Relaxed structures from a DFT study of atomic Cl adsorbed on Ru(0001), with a full layer of H in fcc hollows

They can include metastable forms and reference structures, such as a clean host or a free molecule. Learned potentials proposed many of the starting structures, and made any amorphous part.

A slab (H16Ru64), relaxed in r2SCAN+rVV10 with the first 32 atoms held:
80
Lattice="10.788 0 0 -5.394 9.3427 0 0 0 24" pbc="T T F"
Ru 0 1.557 5
Ru 2.697 1.557 5
Ru 5.394 1.557 5
Ru 8.091 1.557 5
Ru -1.349 3.893 5
Ru 1.349 3.893 5
Ru 4.045 3.893 5
Ru 6.743 3.893 5
Ru -2.697 6.229 5
Ru 0 6.229 5
Ru 2.697 6.229 5
Ru 5.394 6.229 5
Ru -4.045 8.564 5
Ru -1.349 8.564 5
Ru 1.349 8.564 5
Ru 4.045 8.564 5
Ru 1.349 0.779 7.126
Ru 4.045 0.779 7.126
Ru 6.743 0.779 7.126
Ru 9.44 0.779 7.126
Ru 0 3.114 7.126
Ru 2.697 3.114 7.126
Ru 5.394 3.114 7.126
Ru 8.091 3.114 7.126
Ru -1.349 5.45 7.126
Ru 1.349 5.45 7.126
Ru 4.045 5.45 7.126
Ru 6.743 5.45 7.126
Ru -2.697 7.786 7.126
Ru 0 7.786 7.126
Ru 2.697 7.786 7.126
Ru 5.394 7.786 7.126
Ru -0.018 1.542 9.215
Ru 2.725 1.541 9.214
Ru 5.397 1.551 9.238
Ru 8.097 1.552 9.237
Ru -1.348 3.893 9.239
Ru 1.353 3.917 9.215
Ru 4.053 3.89 9.239
Ru 6.746 3.892 9.238
Ru -2.694 6.226 9.238
Ru 0.007 6.227 9.237
Ru 2.697 6.227 9.238
Ru 5.398 6.226 9.237
Ru -4.039 8.56 9.239
Ru -1.342 8.565 9.237
Ru 1.354 8.561 9.227
Ru 4.047 8.565 9.238
H 1.348 2.336 10.503
Ru 1.357 0.715 11.343
Ru 6.751 0.77 11.336
Ru -0.046 3.141 11.343
Ru 2.757 3.139 11.343
Ru 5.395 3.118 11.339
Ru 8.103 3.116 11.34
Ru -1.344 5.439 11.34
Ru 4.056 5.439 11.341
Ru 6.747 5.447 11.344
Ru -2.7 7.783 11.339
Ru 0.011 7.783 11.336
Ru 2.699 7.784 11.339
Ru 5.409 7.783 11.341
Ru 4.05 0.776 11.354
Ru 9.452 0.776 11.352
Ru 1.357 5.441 11.351
H 0.004 0.011 12.402
H 2.713 0.01 12.401
H -1.329 2.319 12.4
H 4.044 2.317 12.402
H 6.75 2.327 12.364
H -2.692 4.669 12.382
H 0.024 4.663 12.4
H 2.69 4.663 12.401
H 5.408 4.668 12.383
H -4.035 6.997 12.383
H -1.337 7.005 12.364
H 1.358 6.998 12.377
H 4.052 7.003 12.364
H 0.005 9.34 12.378
H 2.71 9.34 12.377

A slab (ClH16Ru64), relaxed in rev-vdW-DF2 with the first 32 atoms held:
81
Lattice="10.8452 0 0 -5.4226 9.3922 0 0 0 24.1272" pbc="T T F"
Ru 0 1.565 5.027
Ru 2.711 1.565 5.027
Ru 5.423 1.565 5.027
Ru 8.134 1.565 5.027
Ru -1.356 3.914 5.027
Ru 1.356 3.914 5.027
Ru 4.066 3.914 5.027
Ru 6.779 3.914 5.027
Ru -2.711 6.262 5.027
Ru 0 6.262 5.027
Ru 2.711 6.262 5.027
Ru 5.423 6.262 5.027
Ru -4.066 8.609 5.027
Ru -1.356 8.609 5.027
Ru 1.356 8.609 5.027
Ru 4.066 8.609 5.027
Ru 1.356 0.783 7.164
Ru 4.066 0.783 7.164
Ru 6.779 0.783 7.164
Ru 9.49 0.783 7.164
Ru 0 3.131 7.164
Ru 2.711 3.131 7.164
Ru 5.423 3.131 7.164
Ru 8.134 3.131 7.164
Ru -1.356 5.479 7.164
Ru 1.356 5.479 7.164
Ru 4.066 5.479 7.164
Ru 6.779 5.479 7.164
Ru -2.711 7.827 7.164
Ru 0 7.827 7.164
Ru 2.711 7.827 7.164
Ru 5.423 7.827 7.164
Ru -0.022 1.547 9.265
Ru 2.74 1.549 9.265
Ru 5.422 1.562 9.283
Ru 8.143 1.565 9.282
Ru -1.354 3.913 9.307
Ru 1.361 3.942 9.265
Ru 4.07 3.913 9.308
Ru 6.783 3.911 9.276
Ru -2.707 6.26 9.276
Ru 0.006 6.254 9.282
Ru 2.713 6.256 9.283
Ru 5.424 6.261 9.277
Ru -4.065 8.608 9.308
Ru -1.353 8.612 9.283
Ru 1.361 8.607 9.274
Ru 4.073 8.611 9.283
H 1.357 2.347 10.441
Ru 4.102 0.763 11.399
Ru 6.784 0.783 11.387
Ru 9.461 0.761 11.401
Ru 5.44 3.126 11.399
Ru 8.13 3.125 11.402
Ru -1.353 5.485 11.402
Ru 1.361 5.514 11.401
Ru 4.077 5.487 11.401
Ru 6.783 5.476 11.387
Ru -2.698 7.814 11.399
Ru 0.002 7.822 11.387
Ru 2.722 7.821 11.392
Ru 5.42 7.814 11.401
Ru 1.362 0.753 11.46
Ru -0.015 3.14 11.456
Ru 2.741 3.141 11.46
H 4.131 2.337 12.439
H 9.438 2.334 12.439
H -2.701 4.691 12.441
H -0.014 4.748 12.439
H 2.733 4.747 12.438
H 5.426 4.686 12.44
H -4.056 7.046 12.44
H 1.365 7.048 12.448
H -2.67 9.342 12.439
H 5.39 9.348 12.439
H 0.013 9.385 12.446
H 2.713 9.382 12.449
H 6.785 2.344 12.451
H -1.348 7.041 12.451
H 4.076 7.039 12.455
Cl 1.368 2.341 13.418

A slab (ClH16Ru64), relaxed in vdW-DF2 with the first 32 atoms held:
81
Lattice="11.1785 0 0 -5.5893 9.6809 0 0 0 24.8688" pbc="T T F"
Ru 0 1.613 5.181
Ru 2.795 1.613 5.181
Ru 5.589 1.613 5.181
Ru 8.384 1.613 5.181
Ru -1.398 4.034 5.181
Ru 1.398 4.034 5.181
Ru 4.191 4.034 5.181
Ru 6.987 4.034 5.181
Ru -2.795 6.455 5.181
Ru 0 6.455 5.181
Ru 2.795 6.455 5.181
Ru 5.589 6.455 5.181
Ru -4.191 8.874 5.181
Ru -1.398 8.874 5.181
Ru 1.398 8.874 5.181
Ru 4.191 8.874 5.181
Ru 1.398 0.807 7.384
Ru 4.191 0.807 7.384
Ru 6.987 0.807 7.384
Ru 9.782 0.807 7.384
Ru 0 3.227 7.384
Ru 2.795 3.227 7.384
Ru 5.589 3.227 7.384
Ru 8.384 3.227 7.384
Ru -1.398 5.647 7.384
Ru 1.398 5.647 7.384
Ru 4.191 5.647 7.384
Ru 6.987 5.647 7.384
Ru -2.795 8.068 7.384
Ru 0 8.068 7.384
Ru 2.795 8.068 7.384
Ru 5.589 8.068 7.384
Ru -0.019 1.594 9.543
Ru 2.826 1.595 9.544
Ru 1.405 4.061 9.543
Ru 5.59 1.609 9.568
Ru 8.396 1.611 9.567
Ru -1.392 4.031 9.598
Ru 4.196 4.03 9.598
Ru 6.993 4.029 9.558
Ru 0.008 6.445 9.567
Ru 2.798 6.447 9.568
Ru -2.787 6.451 9.558
Ru 5.592 6.452 9.559
Ru -4.187 8.873 9.598
Ru -1.393 8.876 9.568
Ru 1.404 8.87 9.561
Ru 4.201 8.876 9.568
H 1.398 2.419 10.828
Ru 4.234 0.783 11.745
Ru 6.995 0.809 11.737
Ru 9.751 0.782 11.747
Ru 6.993 5.644 11.734
Ru 1.404 5.686 11.747
Ru 0.002 8.06 11.737
Ru 2.809 8.059 11.741
Ru 1.405 0.771 11.809
Ru -0.016 3.236 11.803
Ru 2.83 3.238 11.809
Ru 5.613 3.221 11.751
Ru 8.378 3.219 11.753
Ru -1.393 5.657 11.753
Ru 4.206 5.658 11.751
Ru -2.777 8.05 11.751
Ru 5.587 8.051 11.751
H 4.254 2.418 12.759
H 6.994 2.417 12.786
H 9.733 2.417 12.76
H -2.784 4.835 12.765
H 5.592 4.831 12.765
H -0.021 4.885 12.76
H 2.823 4.886 12.758
H -4.182 7.263 12.765
H -1.391 7.256 12.786
H 1.408 7.263 12.777
H 4.201 7.255 12.789
H -2.761 9.629 12.759
H 5.564 9.634 12.759
H 0.012 9.674 12.774
H 2.798 9.671 12.777
Cl 1.414 2.411 13.891

A slab (ClH16Ru64), relaxed in RPBE with the first 32 atoms held:
81
Lattice="10.939 0 0 -5.4695 9.4735 0 0 0 24.336" pbc="T T F"
Ru 0 1.579 5.07
Ru 2.735 1.579 5.07
Ru 5.47 1.579 5.07
Ru 8.204 1.579 5.07
Ru -1.368 3.947 5.07
Ru 1.368 3.947 5.07
Ru 4.102 3.947 5.07
Ru 6.837 3.947 5.07
Ru -2.735 6.316 5.07
Ru 0 6.316 5.07
Ru 2.735 6.316 5.07
Ru 5.469 6.316 5.07
Ru -4.102 8.684 5.07
Ru -1.368 8.684 5.07
Ru 1.368 8.684 5.07
Ru 4.102 8.684 5.07
Ru 1.368 0.79 7.226
Ru 4.102 0.79 7.226
Ru 6.837 0.79 7.226
Ru 9.572 0.79 7.226
Ru 0 3.158 7.226
Ru 2.735 3.158 7.226
Ru 5.469 3.158 7.226
Ru 8.204 3.158 7.226
Ru -1.368 5.526 7.226
Ru 1.368 5.526 7.226
Ru 4.102 5.526 7.226
Ru 6.837 5.526 7.226
Ru -2.735 7.895 7.226
Ru 0 7.895 7.226
Ru 2.735 7.895 7.226
Ru 5.47 7.895 7.226
Ru -0.021 1.562 9.343
Ru 2.762 1.563 9.343
Ru 1.372 3.974 9.343
Ru 5.468 1.576 9.361
Ru 8.214 1.578 9.36
Ru -1.366 3.947 9.387
Ru 4.104 3.947 9.388
Ru 6.841 3.945 9.353
Ru -2.731 6.314 9.353
Ru 0.005 6.308 9.36
Ru 2.736 6.31 9.361
Ru 5.47 6.315 9.354
Ru -4.1 8.683 9.388
Ru -1.366 8.688 9.361
Ru 1.372 8.682 9.352
Ru 4.108 8.686 9.361
H 1.369 2.367 10.538
Ru 4.138 0.769 11.496
Ru 6.842 0.792 11.485
Ru 9.541 0.768 11.497
Ru 5.488 3.154 11.496
Ru 8.198 3.152 11.5
Ru -1.365 5.535 11.5
Ru 4.112 5.537 11.498
Ru 6.841 5.524 11.485
Ru 1.371 5.564 11.496
Ru -2.722 7.881 11.496
Ru 0.001 7.89 11.485
Ru 2.745 7.889 11.49
Ru 5.466 7.881 11.498
Ru 1.372 0.761 11.56
Ru -0.014 3.167 11.555
Ru 2.761 3.168 11.559
H 4.164 2.361 12.516
H 6.842 2.364 12.533
H 9.521 2.359 12.517
H -2.727 4.732 12.52
H 5.472 4.729 12.519
H -0.017 4.786 12.516
H 2.757 4.786 12.516
H -4.094 7.107 12.519
H -1.361 7.103 12.533
H 1.375 7.111 12.528
H 4.109 7.101 12.537
H -2.698 9.424 12.516
H 5.438 9.43 12.516
H 0.012 9.466 12.526
H 2.734 9.464 12.528
Cl 1.38 2.361 13.555
